Relaxed crystal structures

Sr16CrSi7O32 (P1), relaxed in r2SCAN0:
{"group": "P1", "cell": {"a": 9.066, "b": 10.966, "c": 9.063, "alpha": 73.17, "beta": 102.56, "gamma": 73.13}, "sites": [["Sr", "1a", 0.5142, 0.6976, 0.5147], ["Sr", "1a", 0.9887, 0.3024, 0.9891], ["Sr", "1a", 0.2437, 0.8, 0.7407], ["Sr", "1a", 0.2669, 0.1975, 0.7661], ["Sr", "1a", 0.0836, 0.9246, 0.2315], ["Sr", "1a", 0.4228, 0.078, 0.2646], ["Sr", "1a", 0.0225, 0.5698, 0.6798], ["Sr", "1a", 0.4897, 0.4227, 0.8295], ["Sr", "1a", 0.0197, 0.695, 0.0195], ["Sr", "1a", 0.4879, 0.303, 0.489], ["Sr", "1a", 0.7377, 0.8022, 0.2359], ["Sr", "1a", 0.7663, 0.2002, 0.2647], ["Sr", "1a", 0.577, 0.927, 0.7346], ["Sr", "1a", 0.9265, 0.0785, 0.769], ["Sr", "1a", 0.5187, 0.5751, 0.1763], ["Sr", "1a", 0.9894, 0.4239, 0.3302], ["Cr", "1a", 0.8169, 0.9171, 0.5325], ["Si", "1a", 0.6925, 0.0814, 0.9714], ["Si", "1a", 0.2221, 0.5811, 0.4438], ["Si", "1a", 0.2858, 0.4169, 0.0638], ["Si", "1a", 0.3121, 0.9183, 0.0307], ["Si", "1a", 0.1912, 0.0807, 0.471], ["Si", "1a", 0.7234, 0.5809, 0.9432], ["Si", "1a", 0.7835, 0.42, 0.5609], ["O", "1a", 0.2446, 0.3561, 0.9222], ["O", "1a", 0.2642, 0.6398, 0.5871], ["O", "1a", 0.8344, 0.1424, 0.0109], ["O", "1a", 0.6545, 0.8626, 0.4862], ["O", "1a", 0.2888, 0.5673, 0.968], ["O", "1a", 0.2217, 0.4294, 0.5401], ["O", "1a", 0.287, 0.93, 0.4687], ["O", "1a", 0.2148, 0.0695, 0.0319], ["O", "1a", 0.6458, 0.4301, 0.6474], ["O", "1a", 0.8627, 0.5668, 0.8588], ["O", "1a", 0.605, 0.0691, 0.1082], ["O", "1a", 0.8994, 0.9347, 0.3786], ["O", "1a", 0.5582, 0.1782, 0.7924], ["O", "1a", 0.961, 0.8085, 0.722], ["O", "1a", 0.4648, 0.3205, 0.1976], ["O", "1a", 0.0423, 0.6762, 0.311], ["O", "1a", 0.7437, 0.3615, 0.4169], ["O", "1a", 0.764, 0.6399, 0.0866], ["O", "1a", 0.3328, 0.1413, 0.5137], ["O", "1a", 0.1698, 0.8583, 0.9904], ["O", "1a", 0.7846, 0.5717, 0.4672], ["O", "1a", 0.7205, 0.4299, 0.0382], ["O", "1a", 0.789, 0.9305, 0.9689], ["O", "1a", 0.7127, 0.0778, 0.5396], ["O", "1a", 0.1481, 0.4296, 0.1503], ["O", "1a", 0.3586, 0.5701, 0.3556], ["O", "1a", 0.103, 0.0675, 0.6076], ["O", "1a", 0.398, 0.9314, 0.8928], ["O", "1a", 0.0595, 0.1782, 0.2909], ["O", "1a", 0.4447, 0.8217, 0.21], ["O", "1a", 0.9633, 0.3238, 0.6945], ["O", "1a", 0.5449, 0.6778, 0.8088]]}

Sr16Si7O29(NO3) (P1), relaxed in r2SCAN0:
{"group": "P1", "cell": {"a": 8.991, "b": 11.113, "c": 8.994, "alpha": 72.39, "beta": 103.57, "gamma": 74.08}, "sites": [["Sr", "1a", 0.5142, 0.6976, 0.5147], ["Sr", "1a", 0.9721, 0.3072, 0.9741], ["Sr", "1a", 0.2284, 0.8088, 0.7273], ["Sr", "1a", 0.2512, 0.2056, 0.7655], ["Sr", "1a", 0.0732, 0.9391, 0.219], ["Sr", "1a", 0.4333, 0.0898, 0.2731], ["Sr", "1a", 0.0125, 0.5798, 0.6631], ["Sr", "1a", 0.4812, 0.4291, 0.8282], ["Sr", "1a", 0.0063, 0.7035, 0.0117], ["Sr", "1a", 0.4588, 0.32, 0.4758], ["Sr", "1a", 0.7311, 0.8007, 0.2252], ["Sr", "1a", 0.7559, 0.1966, 0.2879], ["Sr", "1a", 0.5637, 0.949, 0.7101], ["Sr", "1a", 0.8856, 0.0826, 0.7352], ["Sr", "1a", 0.5084, 0.5804, 0.1623], ["Sr", "1a", 0.9828, 0.4163, 0.3263], ["N", "1a", 0.8226, 0.8764, 0.5419], ["Si", "1a", 0.6862, 0.087, 0.9716], ["Si", "1a", 0.2122, 0.5977, 0.4283], ["Si", "1a", 0.2662, 0.4306, 0.0473], ["Si", "1a", 0.3034, 0.9247, 0.0236], ["Si", "1a", 0.1718, 0.0885, 0.4597], ["Si", "1a", 0.7185, 0.5837, 0.9378], ["Si", "1a", 0.7712, 0.4257, 0.5524], ["O", "1a", 0.2236, 0.3671, 0.9094], ["O", "1a", 0.266, 0.6514, 0.5744], ["O", "1a", 0.8353, 0.1423, -0.0018], ["O", "1a", 0.6854, 0.8525, 0.5008], ["O", "1a", 0.252, 0.585, 0.9416], ["O", "1a", 0.1978, 0.4527, 0.5253], ["O", "1a", 0.2977, 0.9442, 0.4712], ["O", "1a", 0.2207, 0.0698, 0.0383], ["O", "1a", 0.6394, 0.4349, 0.6463], ["O", "1a", 0.8488, 0.5765, 0.8421], ["O", "1a", 0.6327, 0.0606, 0.1349], ["O", "1a", 0.9223, 0.8467, 0.4624], ["O", "1a", 0.5355, 0.1926, 0.8018], ["O", "1a", 0.8965, 0.8427, 0.7014], ["O", "1a", 0.4551, 0.3441, 0.1697], ["O", "1a", 0.036, 0.7031, 0.2893], ["O", "1a", 0.7255, 0.3706, 0.4067], ["O", "1a", 0.7668, 0.6397, 0.0832], ["O", "1a", 0.2838, 0.1719, 0.5073], ["O", "1a", 0.1521, 0.8716, 0.9784], ["O", "1a", 0.7721, 0.5765, 0.4572], ["O", "1a", 0.7228, 0.4316, 0.0377], ["O", "1a", 0.7678, 0.9416, 0.9569], ["O", "1a", 0.6438, 0.1097, 0.5105], ["O", "1a", 0.1419, 0.4334, 0.1492], ["O", "1a", 0.3498, 0.5788, 0.342], ["O", "1a", 0.0636, 0.0624, 0.5769], ["O", "1a", 0.3816, 0.9427, 0.8782], ["O", "1a", 0.0431, 0.1724, 0.2719], ["O", "1a", 0.4416, 0.8202, 0.2037], ["O", "1a", 0.9545, 0.3262, 0.6813], ["O", "1a", 0.5318, 0.6768, 0.8108]]}
